Relaxed structures from a DFT study of NH3 adsorbed on Ge(100)-(2×1), with one H on each dimer atom

They can include metastable forms and reference structures, such as a clean host or a free molecule. Learned potentials proposed many of the starting structures, and made any amorphous part.

A slab (Ge56H27N), relaxed in r2SCAN+rVV10 with the first 32 atoms held:
84
Lattice="11.3135 0 0 0 11.3135 0 0 0 28" pbc="T T F"
H 3.677 0.849 5.007
H 9.331 0.846 5
H 4.808 1.98 5.007
H 10.467 1.982 5
H 0.846 3.674 5
H 6.505 3.677 5.007
H 1.982 4.811 5
H 7.637 4.808 5.007
H 3.674 6.503 5
H 9.334 6.505 5.007
H 4.811 7.639 5
H 10.465 7.637 5.007
H 0.849 9.334 5.007
H 6.503 9.331 5
H 1.98 10.465 5.007
H 7.639 10.467 5
Ge 2.828 0 5.937
Ge 8.485 0 5.937
Ge 0 2.828 5.937
Ge 5.657 2.828 5.937
Ge 2.828 5.657 5.937
Ge 8.485 5.657 5.937
Ge 0 8.485 5.937
Ge 5.657 8.485 5.937
Ge 1.414 1.414 7.352
Ge 7.071 1.414 7.352
Ge 4.243 4.243 7.352
Ge 9.899 4.243 7.352
Ge 1.414 7.071 7.352
Ge 7.071 7.071 7.352
Ge 4.243 9.899 7.352
Ge 9.899 9.899 7.352
Ge 11.292 0.021 8.758
Ge 8.507 2.807 8.757
Ge 2.807 2.852 8.758
Ge 0.023 5.635 8.758
Ge 5.633 5.679 8.758
Ge 2.85 8.462 8.758
Ge 8.464 8.506 8.758
Ge 5.679 11.292 8.757
Ge 4.244 1.417 10.083
Ge 7.068 4.241 10.083
Ge 9.904 7.074 10.084
Ge 1.411 9.895 10.084
Ge 9.901 1.415 10.251
Ge 1.421 4.25 10.255
Ge 4.235 7.064 10.255
Ge 7.07 9.898 10.251
Ge 2.828 -0.001 11.437
Ge 8.486 5.657 11.437
Ge 5.651 2.834 11.45
Ge 0.013 8.473 11.455
Ge 0.004 2.833 11.706
Ge 2.827 5.658 11.733
Ge 5.652 8.481 11.706
Ge 8.487 11.312 11.707
Ge 1.496 1.332 12.993
Ge 6.991 1.494 12.992
Ge 4.321 4.163 13.021
Ge 9.819 4.327 12.994
Ge 7.152 6.989 12.993
Ge 1.338 7.146 13.035
Ge 9.983 9.816 12.992
Ge 4.158 9.979 12.993
Ge 5.135 0.519 14.252
Ge 3.369 2.278 14.253
Ge 7.965 3.35 14.251
Ge 6.207 5.117 14.252
Ge 10.767 6.193 14.262
Ge 9.008 7.96 14.253
Ge 2.293 9.031 14.261
Ge 0.526 10.79 14.253
H 5.508 0.142 15.696
H 2.992 2.614 15.711
H 8.342 2.978 15.696
H 5.869 5.495 15.71
N 2.747 5.712 15.733
H 11.096 5.809 15.717
H 8.625 8.338 15.695
H 2.678 8.701 15.716
H 0.149 11.173 15.696
H 2.505 4.775 16.036
H 3.7 5.878 16.038
H 2.157 6.35 16.257
